Relaxed surfaces of BaAs2P (C2/m)

Miller indices refer to the conventional cell with roughly a = 9.9 Å, b = 7.6 Å, c = 6.0 Å, beta = 113.5°. A slab's termination, or an adsorbate's site, needn't be the most stable one. Unless it was free, the lattice is the bulk crystal's, which may come from another functional.

A (001) slab (12 As, 6 Ba and 6 P atoms), relaxed in r2SCAN:
24
Lattice="6.3524 0 0 -1.6733 6.128 0 0 0 30.7262" pbc="T T F"
Ba 0.912 4.154 8.12
As 1.67 1.113 8.801
P 3.836 1.921 8.846
As 4.045 4.223 8.801
P 4.701 1.261 10.817
As 0.532 2.079 10.805
As 2.813 5.067 10.805
Ba -0.437 5.184 11.772
Ba 2.856 2.669 13.432
P 5.749 0.461 14.371
As -0.375 2.776 14.372
As 1.903 5.758 14.372
As 2.447 0.621 16.354
As 4.724 3.604 16.354
P -1.399 5.918 16.356
Ba 1.493 3.71 17.294
Ba 4.787 1.195 18.954
As 1.537 1.312 19.921
As 3.818 4.3 19.921
P -0.351 5.118 19.909
As 0.304 2.156 21.925
P 0.514 4.458 21.88
As 2.679 5.267 21.925
Ba 3.438 2.225 22.606

A (201) slab (16 As, 8 Ba and 8 P atoms), relaxed in r2SCAN:
32
Lattice="7.7101 0 0 -3.8551 9.2993 0 0 0 28.7722" pbc="T T F"
As 1.881 0.424 8.762
As 5.829 0.424 8.762
P 3.855 8.422 9.165
Ba 0 2.913 9.374
Ba 0 7.645 10.452
P 3.855 3.921 10.858
As 1.956 0.876 11.187
As 5.754 0.876 11.187
As -1.861 4.917 11.529
As 1.861 4.917 11.529
P 3.855 2.006 11.981
Ba 3.855 7.448 12.357
Ba 0 2.337 13.449
P 0 7.958 13.949
As -1.952 4.914 14.006
As 1.952 4.914 14.006
P 0 5.888 14.824
As -1.952 8.931 14.766
As 1.952 8.931 14.766
Ba 3.855 2.209 15.323
Ba 3.855 6.397 16.416
P 0 2.54 16.791
As -1.861 8.929 17.243
As 1.861 8.929 17.243
As 1.899 3.671 17.585
As 5.811 3.671 17.585
P 0 0.625 17.914
Ba 0 6.2 18.32
Ba 3.855 1.633 19.399
P 3.855 5.424 19.607
As 1.974 4.122 20.011
As 5.736 4.122 20.011

A (100) slab (12 As, 6 Ba and 6 P atoms), relaxed in r2SCAN:
24
Lattice="6.0449 0 0 0 7.7101 0 0 0 29.4703" pbc="T T F"
P 4.289 0 8.522
As 5.478 1.949 9.017
As 5.478 5.762 9.017
Ba 2.567 3.855 9.249
Ba 1.412 0 10.8
As 4.434 1.963 11.222
As 4.434 5.747 11.222
P 1.124 3.855 12.542
P 4.95 3.855 12.513
As 1.638 1.869 13.675
As 1.638 5.841 13.675
Ba 4.602 0 13.93
Ba 3.465 3.855 15.54
As 0.384 1.986 15.795
As 0.384 5.724 15.795
P 0.898 0 16.928
P 3.117 0 16.957
As 3.633 1.892 18.249
As 3.633 5.818 18.249
Ba 0.61 3.855 18.67
Ba 5.5 0 20.221
As 2.589 1.906 20.453
As 2.589 5.804 20.453
P 3.778 3.855 20.949
